Relaxed point defects in SbLi5Ga2Se8 (P-42m)

Each is one defect in a periodic cell, named by the atoms that it adds and removes. Nearby atoms may have rearranged, and its site needn't be the most stable one. Unless it was free, the lattice is the bulk crystal's, which may come from another functional.

One Se vacancy (Ga8Li20Sb4Se31, charge +2), loosely relaxed in r2SCAN+rVV10:
63
Lattice="11.2416 0 0 0 11.2416 0 0 0 11.8946" pbc="T T T"
Sb 0.015 5.534 0.006
Sb 5.705 5.688 0.004
Li 8.464 8.477 0.045
Se 6.949 1.396 1.481
Se 9.894 4.019 1.456
Se 1.379 6.957 1.51
Se 4.021 9.907 1.451
Se 9.908 9.933 1.528
Se 4.305 4.323 1.554
Se 7.08 7.098 1.565
Li 8.51 5.557 2.946
Li 5.532 8.524 2.948
Li 8.391 0.052 3.001
Li 5.66 2.866 3.032
Li 2.859 5.685 3.048
Li 11.24 8.405 2.997
Li 11.186 3.001 3.273
Li 2.988 11.206 3.257
Se 9.829 1.413 4.54
Se 7.07 4.248 4.542
Se 9.855 7.003 4.515
Se 1.408 9.831 4.52
Se 7.025 9.845 4.496
Se 4.276 1.508 4.59
Se 1.523 4.255 4.583
Se 4.256 7.074 4.55
Ga 0.011 0.014 5.944
Ga 5.671 0.031 5.949
Ga 8.418 8.41 5.88
Ga 2.854 8.46 5.948
Ga 2.852 2.841 6.034
Ga 8.454 2.858 5.958
Ga 0.043 5.65 5.955
Ga 5.646 5.643 5.963
Se 9.821 9.81 7.29
Se 4.239 9.879 7.34
Se 1.408 1.413 7.368
Se 7.041 1.475 7.379
Se 4.25 4.249 7.412
Se 9.862 4.253 7.354
Se 1.487 7.034 7.37
Se 7.051 7.068 7.359
Li 11.074 8.261 8.71
Li 8.275 11.077 8.704
Li 11.138 2.744 8.829
Li 8.436 5.641 8.847
Li 5.595 8.439 8.838
Li 2.73 11.147 8.836
Li 5.581 2.801 8.939
Li 2.806 5.587 8.945
Se 9.677 1.273 10.27
Se 1.296 9.649 10.281
Se 4.104 1.346 10.388
Se 1.36 4.086 10.386
Se 7.058 4.232 10.394
Se 4.237 7.042 10.416
Se 7.004 9.799 10.441
Se 9.819 7 10.481
Sb 11.202 11.18 11.698
Li 3.044 3.029 11.826
Li 8.381 2.727 11.852
Li 2.73 8.363 11.878
Sb 5.556 11.231 11.882

One Se vacancy (Ga8Li20Sb4Se31, charge +1, atomic moments summing to 0.6 μB), loosely relaxed in r2SCAN+rVV10:
63
Lattice="11.2416 0 0 0 11.2416 0 0 0 11.8946" pbc="T T T"
Li 8.483 8.479 0.056
Se 6.986 1.388 1.489
Se 9.9 4.053 1.454
Se 1.373 6.986 1.507
Se 7.054 7.056 1.529
Se 4.068 9.901 1.465
Se 9.948 9.964 1.468
Se 4.261 4.272 1.555
Li 8.433 0.001 2.983
Li 5.656 2.837 3.024
Li 8.484 5.559 2.954
Li 2.833 5.674 3.032
Li 11.203 8.44 2.98
Li 5.552 8.48 2.962
Li 2.961 11.185 3.243
Li 11.168 2.977 3.257
Se 9.822 1.395 4.543
Se 7.06 4.223 4.531
Se 9.836 7.014 4.502
Se 4.236 7.052 4.541
Se 1.392 9.816 4.526
Se 7.028 9.833 4.49
Se 4.255 1.484 4.57
Se 1.49 4.251 4.567
Ga 5.657 0.007 5.938
Ga 5.643 5.633 5.948
Ga 0.013 5.65 5.943
Ga 2.835 8.434 5.947
Ga 8.412 8.408 5.894
Ga 2.838 2.835 6.005
Ga 8.44 2.837 5.955
Ga 11.239 11.238 5.959
Se 9.84 4.246 7.348
Se 9.806 9.805 7.315
Se 4.228 9.854 7.336
Se 1.407 1.417 7.361
Se 7.036 1.435 7.365
Se 4.238 4.238 7.39
Se 1.433 7.037 7.364
Se 7.036 7.051 7.36
Li 11.17 2.789 8.832
Li 11.149 8.357 8.798
Li 8.344 11.145 8.791
Li 2.776 11.186 8.834
Li 5.584 2.789 8.906
Li 2.796 5.599 8.906
Li 8.419 5.628 8.87
Li 5.582 8.42 8.864
Se 9.749 1.341 10.272
Se 1.358 9.746 10.291
Se 4.135 1.368 10.413
Se 1.391 4.113 10.398
Se 7.032 4.201 10.395
Se 4.199 7.023 10.426
Se 7.009 9.794 10.428
Se 9.828 7.001 10.454
Sb 0.075 0.079 11.762
Li 8.41 2.728 11.844
Li 2.955 2.94 11.885
Sb 0.013 5.566 11.892
Sb 5.666 5.644 11.893
Li 2.724 8.41 11.874
Sb 5.596 11.229 11.888

One Se vacancy (Ga16Li40Sb8Se63), loosely relaxed in r2SCAN+rVV10:
127
Lattice="-11.2416 -11.2416 0 11.2416 -11.2416 0 0 -11.2416 11.8946" pbc="T T T"
Sb 0.269 -22.213 0.007
Li 2.856 -19.632 0.033
Li -2.821 -14.074 0.004
Li 8.555 -13.933 0.044
Se 10.003 -12.485 1.432
Se -1.329 -18.401 1.455
Se 4.242 -18.248 1.536
Se -4.221 -15.473 1.519
Se 1.407 -15.47 1.504
Se 7.061 -15.429 1.472
Se -1.405 -12.655 1.48
Se 4.217 -12.658 1.492
Se -7.153 -12.576 1.457
Se -4.219 -9.842 1.505
Se 1.412 -9.837 1.493
Se 7.029 -9.846 1.49
Se -1.409 -7.032 1.492
Se 4.213 -7.035 1.49
Se 1.399 -4.216 1.492
Li 11.206 -14.002 2.943
Li 8.486 -11.288 2.941
Li 5.664 -19.647 3.029
Li -2.783 -16.953 2.953
Li 8.441 -16.855 3.005
Li 2.843 -16.834 3.029
Li -0.006 -14.056 3.009
Li -5.694 -14.032 2.951
Li 5.645 -14.047 3.006
Li -2.807 -11.266 3.009
Li 2.811 -11.262 3.001
Li -0.003 -8.436 3.002
Li 5.619 -8.45 2.992
Li 2.796 -5.638 2.991
Li 2.922 -22.535 3.201
Li -0.041 -19.564 3.2
Se 1.386 -23.897 4.539
Se -1.414 -21.098 4.536
Se -4.209 -18.291 4.511
Se 7.05 -18.252 4.547
Se -7.049 -15.451 4.505
Se -1.428 -15.482 4.484
Se 4.229 -15.43 4.543
Se 9.843 -15.426 4.51
Se -4.241 -12.671 4.488
Se 1.407 -12.659 4.518
Se 7.059 -12.639 4.514
Se -1.419 -9.833 4.512
Se 4.203 -9.834 4.507
Se 1.408 -7.037 4.511
Se 4.242 -21.013 4.56
Se 1.472 -18.242 4.562
Ga -2.798 -25.283 5.932
Ga -2.812 -19.667 5.944
Ga -5.624 -16.866 5.917
Ga 0 -16.833 5.944
Ga -8.423 -14.054 5.941
Ga -2.823 -14.066 5.897
Ga 2.811 -14.034 5.945
Ga -5.59 -11.243 5.944
Ga -0.006 -11.246 5.935
Ga 5.63 -11.238 5.918
Ga -2.793 -8.43 5.943
Ga 2.799 -8.442 5.926
Ga 0.002 -5.612 5.918
Ga 0.004 -22.48 5.977
Ga 2.84 -19.646 5.999
Ga 5.639 -16.843 5.962
Se 4.221 -23.893 7.344
Se -7.034 -18.281 7.327
Se -1.402 -18.269 7.343
Se 9.85 -18.264 7.34
Se -4.211 -15.459 7.332
Se -1.432 -12.678 7.309
Se 4.228 -12.642 7.34
Se 1.413 -9.836 7.348
Se 1.422 -26.697 7.355
Se -1.408 -23.898 7.373
Se -4.208 -21.07 7.358
Se 1.428 -21.063 7.38
Se 7.054 -21.082 7.353
Se 4.24 -18.251 7.397
Se 1.408 -15.436 7.357
Se 7.059 -15.431 7.372
Li 0 -25.316 8.879
Li -2.828 -22.502 8.88
Li 2.819 -22.508 8.881
Li -5.662 -19.687 8.869
Li -0.009 -19.669 8.882
Li 5.649 -19.689 8.891
Li -8.441 -16.917 8.867
Li -2.83 -16.889 8.868
Li 8.43 -16.899 8.87
Li 2.799 -16.85 8.892
Li -5.629 -14.075 8.869
Li -0.046 -14.056 8.873
Li 5.6 -14.059 8.873
Li -2.81 -11.295 8.872
Li 2.779 -11.307 8.867
Li -0.05 -8.469 8.869
Se 9.829 -21.139 10.303
Se 1.344 -12.655 10.307
Se 1.413 -29.579 10.413
Se -1.405 -26.734 10.401
Se 4.187 -26.722 10.38
Se -4.248 -23.891 10.413
Se 1.399 -23.901 10.392
Se 7.014 -23.928 10.401
Se -7.098 -21.073 10.407
Se -1.422 -21.082 10.383
Se 4.212 -21.085 10.381
Se -4.243 -18.294 10.39
Se 1.396 -18.27 10.391
Se 7.042 -18.279 10.417
Se -1.451 -15.47 10.393
Se 4.202 -15.44 10.411
Li 8.467 -19.782 11.815
Li 2.704 -14.018 11.817
Sb 0.024 -28.128 11.89
Li 2.811 -25.299 11.892
Sb -5.645 -22.457 11.891
Sb 0 -22.477 11.887
Sb 5.627 -22.493 11.884
Li -2.812 -19.676 11.892
Li 2.811 -19.677 11.879
Sb -0.014 -16.851 11.884
Sb 5.612 -16.867 11.886
Sb -5.602 -16.837 11.885
